Relaxed structures from a DFT study of CH3CCHC(CH2)O adsorbed on Si-terminated NiSi2(111)

They can include metastable forms and reference structures, such as a clean host or a free molecule. Learned potentials proposed many of the starting structures, and made any amorphous part.

A slab (C5H6Ni36OSi72), relaxed in rev-vdW-DF2 with the first 54 atoms held:
120
Lattice="11.5344 0 0 -5.7672 9.9891 0 0 0 27.5" pbc="T T F"
Si 0 2.22 6
Si 3.845 2.22 6
Si 7.69 2.22 6
Si -1.922 5.55 6
Si 1.922 5.55 6
Si 5.767 5.55 6
Si -3.845 8.879 6
Si 0 8.879 6
Si 3.845 8.879 6
Ni 1.922 1.11 6.785
Ni 5.767 1.11 6.785
Ni 9.612 1.11 6.785
Ni 0 4.44 6.785
Ni 3.845 4.44 6.785
Ni 7.69 4.44 6.785
Ni -1.922 7.769 6.785
Ni 1.922 7.769 6.785
Ni 5.767 7.769 6.785
Si 0 0 7.57
Si 3.845 0 7.57
Si 7.69 0 7.57
Si -1.922 3.33 7.57
Si 1.922 3.33 7.57
Si 5.767 3.33 7.57
Si -3.845 6.659 7.57
Si 0 6.659 7.57
Si 3.845 6.659 7.57
Si 1.922 1.11 9.139
Si 5.767 1.11 9.139
Si 9.612 1.11 9.139
Si 0 4.44 9.139
Si 3.845 4.44 9.139
Si 7.69 4.44 9.139
Si -1.922 7.769 9.139
Si 1.922 7.769 9.139
Si 5.767 7.769 9.139
Ni 0 0 9.924
Ni 3.845 0 9.924
Ni 7.69 0 9.924
Ni -1.922 3.33 9.924
Ni 1.922 3.33 9.924
Ni 5.767 3.33 9.924
Ni -3.845 6.659 9.924
Ni 0 6.659 9.924
Ni 3.845 6.659 9.924
Si 0 2.22 10.709
Si 3.845 2.22 10.709
Si 7.69 2.22 10.709
Si -1.922 5.55 10.709
Si 1.922 5.55 10.709
Si 5.767 5.55 10.709
Si -3.845 8.879 10.709
Si 0 8.879 10.709
Si 3.845 8.879 10.709
Si -1.892 3.302 12.285
Si 1.96 3.306 12.271
Si 5.797 3.302 12.277
Si -3.815 6.636 12.274
Si 0.034 6.637 12.274
Si 3.879 6.66 12.269
Si -5.735 9.979 12.279
Si -1.891 9.967 12.273
Si 1.952 9.978 12.279
Ni 1.975 5.528 13.035
Ni 5.784 5.528 13.043
Ni -3.812 8.857 13.046
Ni 0.043 2.204 13.068
Ni 3.875 2.191 13.074
Ni 7.72 2.196 13.08
Ni -1.888 5.525 13.056
Ni 0.035 8.856 13.052
Ni 3.878 8.885 13.082
Si 0.05 4.427 13.812
Si 7.715 4.426 13.825
Si -1.889 7.749 13.836
Si 1.961 7.745 13.82
Si 5.803 7.75 13.829
Si 1.952 1.076 13.873
Si 5.803 1.079 13.863
Si 9.657 1.114 13.892
Si 3.882 4.408 13.86
Si -1.87 5.523 15.445
Si 2.007 5.517 15.411
Si 5.798 5.515 15.422
Si -3.769 8.823 15.432
Si 0.034 8.826 15.44
Si 0.074 2.201 15.469
Si 3.89 2.166 15.464
Si 7.731 2.183 15.488
Si 3.899 8.882 15.464
Ni 0.089 4.435 16.084
Ni 7.714 4.427 16.106
Ni 1.985 7.729 16.1
Ni 5.822 7.737 16.112
Ni 1.959 1.04 16.183
Ni 5.814 1.049 16.166
Ni 9.691 1.144 16.209
Ni 3.899 4.385 16.175
Ni -1.869 7.724 16.151
Si 1.961 3.288 16.905
Si 5.832 3.284 16.906
Si -1.868 3.373 16.863
Si -3.812 6.63 16.88
Si 0.078 6.63 16.864
Si 3.899 6.624 16.883
Si -1.876 9.941 16.912
Si 1.972 9.92 16.899
Si 5.803 9.916 16.937
C 9.805 0.839 18.304
O 5.2 9.967 18.505
C 8.493 0.096 18.642
C -1.713 3.313 18.725
H 2.925 9.106 19.107
C 9.963 2.049 19.155
H 7.85 0.691 19.309
H -0.904 5.231 19.293
H -2.648 5.071 19.54
C -1.692 4.524 19.604
H 10.16 1.823 20.217
H -1.519 4.253 20.656

A slab (C5H6Ni36OSi72), relaxed in rev-vdW-DF2 with the first 54 atoms held:
120
Lattice="11.5344 0 0 -5.7672 9.9891 0 0 0 27.5" pbc="T T F"
Si 0 2.22 6
Si 3.845 2.22 6
Si 7.69 2.22 6
Si -1.922 5.55 6
Si 1.922 5.55 6
Si 5.767 5.55 6
Si -3.845 8.879 6
Si 0 8.879 6
Si 3.845 8.879 6
Ni 1.922 1.11 6.785
Ni 5.767 1.11 6.785
Ni 9.612 1.11 6.785
Ni 0 4.44 6.785
Ni 3.845 4.44 6.785
Ni 7.69 4.44 6.785
Ni -1.922 7.769 6.785
Ni 1.922 7.769 6.785
Ni 5.767 7.769 6.785
Si 0 0 7.57
Si 3.845 0 7.57
Si 7.69 0 7.57
Si -1.922 3.33 7.57
Si 1.922 3.33 7.57
Si 5.767 3.33 7.57
Si -3.845 6.659 7.57
Si 0 6.659 7.57
Si 3.845 6.659 7.57
Si 1.922 1.11 9.139
Si 5.767 1.11 9.139
Si 9.612 1.11 9.139
Si 0 4.44 9.139
Si 3.845 4.44 9.139
Si 7.69 4.44 9.139
Si -1.922 7.769 9.139
Si 1.922 7.769 9.139
Si 5.767 7.769 9.139
Ni 0 0 9.924
Ni 3.845 0 9.924
Ni 7.69 0 9.924
Ni -1.922 3.33 9.924
Ni 1.922 3.33 9.924
Ni 5.767 3.33 9.924
Ni -3.845 6.659 9.924
Ni 0 6.659 9.924
Ni 3.845 6.659 9.924
Si 0 2.22 10.709
Si 3.845 2.22 10.709
Si 7.69 2.22 10.709
Si -1.922 5.55 10.709
Si 1.922 5.55 10.709
Si 5.767 5.55 10.709
Si -3.845 8.879 10.709
Si 0 8.879 10.709
Si 3.845 8.879 10.709
Si -1.89 3.315 12.277
Si 1.956 3.325 12.273
Si 5.798 3.311 12.279
Si -3.815 6.642 12.281
Si 0.029 6.64 12.267
Si 3.872 6.629 12.273
Si -5.73 9.967 12.279
Si -1.895 9.971 12.279
Si 1.952 9.965 12.28
Ni 0.046 2.215 13.043
Ni 0.032 8.849 13.048
Ni 3.875 8.836 13.037
Ni 3.872 2.209 13.054
Ni 7.721 2.204 13.065
Ni -1.885 5.532 13.054
Ni 1.943 5.542 13.094
Ni 5.798 5.523 13.062
Ni -3.808 8.858 13.068
Si 5.794 1.084 13.817
Si 9.659 1.078 13.768
Si 7.728 4.424 13.842
Si 1.959 1.092 13.85
Si 0.027 4.419 13.888
Si 3.876 4.423 13.855
Si -1.881 7.744 13.865
Si 5.802 7.739 13.85
Si 1.955 7.766 13.901
Si 0.078 2.201 15.434
Si -1.866 5.533 15.448
Si 0.035 8.846 15.445
Si 3.915 8.826 15.427
Si 3.888 2.195 15.454
Si 7.752 2.182 15.474
Si 5.828 5.498 15.47
Si 1.96 5.551 15.48
Si -3.79 8.846 15.459
Ni 9.709 1.055 16.01
Ni 5.807 1.071 16.084
Ni 3.884 4.419 16.146
Ni 7.765 4.402 16.125
Ni 1.98 1.079 16.163
Ni 0.04 4.415 16.211
Ni -1.876 7.74 16.175
Ni 5.83 7.715 16.157
Ni 1.971 7.797 16.237
Si 9.642 3.226 16.937
Si 1.976 3.302 16.892
Si 5.827 3.261 16.94
Si -3.787 6.597 16.905
Si 0.049 6.649 16.917
Si 3.891 6.642 16.889
Si -5.719 9.948 16.86
Si -1.847 9.975 16.902
Si 7.777 0.08 16.953
O 7.935 0.746 18.59
C 5.993 3.316 18.837
C 9.477 2.545 18.949
H 10.327 1.856 18.988
C 8.169 1.988 18.997
H 4.972 5.184 19.223
H 3.974 3.756 19.448
C 7.07 2.82 19.492
H -1.93 3.458 19.542
C 4.995 4.145 19.595
H 7.231 3.152 20.53
H 5.22 4.161 20.672

A slab (C5H6Ni36OSi72), relaxed in rev-vdW-DF2 with the first 54 atoms held:
120
Lattice="11.5344 0 0 -5.7672 9.9891 0 0 0 27.5" pbc="T T F"
Si 0 2.22 6
Si 3.845 2.22 6
Si 7.69 2.22 6
Si -1.922 5.55 6
Si 1.922 5.55 6
Si 5.767 5.55 6
Si -3.845 8.879 6
Si 0 8.879 6
Si 3.845 8.879 6
Ni 1.922 1.11 6.785
Ni 5.767 1.11 6.785
Ni 9.612 1.11 6.785
Ni 0 4.44 6.785
Ni 3.845 4.44 6.785
Ni 7.69 4.44 6.785
Ni -1.922 7.769 6.785
Ni 1.922 7.769 6.785
Ni 5.767 7.769 6.785
Si 0 0 7.57
Si 3.845 0 7.57
Si 7.69 0 7.57
Si -1.922 3.33 7.57
Si 1.922 3.33 7.57
Si 5.767 3.33 7.57
Si -3.845 6.659 7.57
Si 0 6.659 7.57
Si 3.845 6.659 7.57
Si 1.922 1.11 9.139
Si 5.767 1.11 9.139
Si 9.612 1.11 9.139
Si 0 4.44 9.139
Si 3.845 4.44 9.139
Si 7.69 4.44 9.139
Si -1.922 7.769 9.139
Si 1.922 7.769 9.139
Si 5.767 7.769 9.139
Ni 0 0 9.924
Ni 3.845 0 9.924
Ni 7.69 0 9.924
Ni -1.922 3.33 9.924
Ni 1.922 3.33 9.924
Ni 5.767 3.33 9.924
Ni -3.845 6.659 9.924
Ni 0 6.659 9.924
Ni 3.845 6.659 9.924
Si 0 2.22 10.709
Si 3.845 2.22 10.709
Si 7.69 2.22 10.709
Si -1.922 5.55 10.709
Si 1.922 5.55 10.709
Si 5.767 5.55 10.709
Si -3.845 8.879 10.709
Si 0 8.879 10.709
Si 3.845 8.879 10.709
Si -1.888 3.317 12.279
Si 1.957 3.314 12.278
Si 5.807 3.303 12.269
Si -3.808 6.637 12.278
Si 0.031 6.641 12.281
Si 3.877 6.636 12.276
Si -5.735 9.974 12.28
Si -1.887 9.972 12.273
Si 1.952 9.973 12.267
Ni 5.806 5.508 13.045
Ni 3.865 8.866 13.044
Ni 0.033 2.203 13.055
Ni 3.89 2.2 13.059
Ni 7.734 2.196 13.072
Ni -1.89 5.533 13.074
Ni 1.959 5.533 13.061
Ni -3.801 8.861 13.056
Ni 0.035 8.866 13.06
Si 1.961 1.093 13.838
Si 5.8 7.743 13.769
Si 5.811 1.093 13.863
Si 9.661 1.083 13.873
Si 0.039 4.421 13.86
Si 3.883 4.416 13.864
Si 7.73 4.417 13.864
Si -1.882 7.75 13.852
Si 1.957 7.751 13.856
Si 3.908 2.187 15.444
Si 5.82 5.492 15.447
Si 3.888 8.841 15.441
Si 0.054 8.862 15.443
Si 0.061 2.205 15.454
Si 7.771 2.191 15.454
Si -1.874 5.533 15.491
Si 1.983 5.521 15.451
Si -3.792 8.842 15.462
Ni 5.795 7.706 16.004
Ni 1.979 1.085 16.125
Ni -1.863 7.756 16.146
Ni 5.841 1.092 16.174
Ni 9.702 1.063 16.183
Ni 0.059 4.419 16.164
Ni 3.892 4.397 16.179
Ni 7.755 4.415 16.163
Ni 1.966 7.741 16.163
Si -1.859 3.287 16.898
Si 1.971 3.286 16.892
Si 5.835 3.32 16.89
Si 0.046 6.643 16.887
Si 3.93 6.654 16.903
Si -5.659 9.878 16.921
Si -1.873 9.969 16.896
Si 1.999 9.959 16.885
Si -3.839 6.694 16.973
O -5.319 9.497 18.527
C -3.884 6.735 18.873
H -1.884 5.984 19.232
H 8.399 4.737 19.277
C 5.769 8.442 19.29
C -2.924 5.784 19.546
H 3.782 9.175 19.481
C 6.776 7.426 19.646
C 4.498 8.392 19.731
H 4.173 7.572 20.37
H -2.972 5.879 20.641
H 6.782 7.19 20.72

A slab (C5H6Ni36OSi72), relaxed in rev-vdW-DF2 with the first 54 atoms held:
120
Lattice="11.5344 0 0 -5.7672 9.9891 0 0 0 27.5" pbc="T T F"
Si 0 2.22 6
Si 3.845 2.22 6
Si 7.69 2.22 6
Si -1.922 5.55 6
Si 1.922 5.55 6
Si 5.767 5.55 6
Si -3.845 8.879 6
Si 0 8.879 6
Si 3.845 8.879 6
Ni 1.922 1.11 6.785
Ni 5.767 1.11 6.785
Ni 9.612 1.11 6.785
Ni 0 4.44 6.785
Ni 3.845 4.44 6.785
Ni 7.69 4.44 6.785
Ni -1.922 7.769 6.785
Ni 1.922 7.769 6.785
Ni 5.767 7.769 6.785
Si 0 0 7.57
Si 3.845 0 7.57
Si 7.69 0 7.57
Si -1.922 3.33 7.57
Si 1.922 3.33 7.57
Si 5.767 3.33 7.57
Si -3.845 6.659 7.57
Si 0 6.659 7.57
Si 3.845 6.659 7.57
Si 1.922 1.11 9.139
Si 5.767 1.11 9.139
Si 9.612 1.11 9.139
Si 0 4.44 9.139
Si 3.845 4.44 9.139
Si 7.69 4.44 9.139
Si -1.922 7.769 9.139
Si 1.922 7.769 9.139
Si 5.767 7.769 9.139
Ni 0 0 9.924
Ni 3.845 0 9.924
Ni 7.69 0 9.924
Ni -1.922 3.33 9.924
Ni 1.922 3.33 9.924
Ni 5.767 3.33 9.924
Ni -3.845 6.659 9.924
Ni 0 6.659 9.924
Ni 3.845 6.659 9.924
Si 0 2.22 10.709
Si 3.845 2.22 10.709
Si 7.69 2.22 10.709
Si -1.922 5.55 10.709
Si 1.922 5.55 10.709
Si 5.767 5.55 10.709
Si -3.845 8.879 10.709
Si 0 8.879 10.709
Si 3.845 8.879 10.709
Si -1.891 3.328 12.282
Si 1.963 3.325 12.264
Si 5.811 3.312 12.276
Si -3.811 6.643 12.278
Si 0.019 6.643 12.279
Si 3.881 6.629 12.278
Si -5.732 9.975 12.272
Si -1.887 9.973 12.27
Si 1.955 9.978 12.283
Ni 0.057 2.223 13.035
Ni 3.885 2.204 13.04
Ni 3.879 8.84 13.046
Ni 0.038 8.869 13.047
Ni 7.728 2.221 13.093
Ni -1.903 5.53 13.089
Ni 1.942 5.538 13.065
Ni 5.819 5.515 13.08
Ni -3.809 8.87 13.05
Si 9.668 1.089 13.741
Si 1.966 1.095 13.838
Si 5.807 1.093 13.844
Si 3.869 4.425 13.83
Si 5.818 7.742 13.843
Si -1.881 7.765 13.85
Si 0.026 4.422 13.883
Si 1.951 7.756 13.864
Si 7.735 4.423 13.972
Si 0.088 2.197 15.426
Si 3.865 2.172 15.406
Si 1.941 5.529 15.447
Si 3.9 8.815 15.439
Si -3.796 8.863 15.428
Si 7.767 2.198 15.506
Si -1.889 5.543 15.494
Si 5.831 5.506 15.462
Si 0.054 8.87 15.453
Ni 9.722 1.049 15.957
Ni 5.835 1.108 16.131
Ni 3.86 4.413 16.116
Ni 5.828 7.712 16.142
Ni -1.865 7.775 16.147
Ni 1.989 1.075 16.15
Ni 0.021 4.405 16.203
Ni 1.957 7.75 16.172
Ni 7.769 4.411 16.374
Si 3.935 0.011 16.907
Si -1.849 3.229 16.942
Si 1.965 3.295 16.904
Si 5.73 3.316 16.871
Si 0.05 6.64 16.912
Si 3.873 6.633 16.897
Si -3.76 6.701 16.913
Si -5.71 9.956 16.861
Si 2.06 9.984 16.948
C 6.793 3.875 18.289
O 9.521 2.531 18.48
H 5.823 5.791 18.75
C 8.328 0.419 18.815
C 8.34 1.906 18.819
C 7.172 2.593 18.912
H 3.528 9.937 19.041
C 6.362 4.968 19.243
H 6.344 2.026 19.362
H 7.539 0.018 19.47
H 7.229 5.393 19.775
H 5.688 4.542 20.009
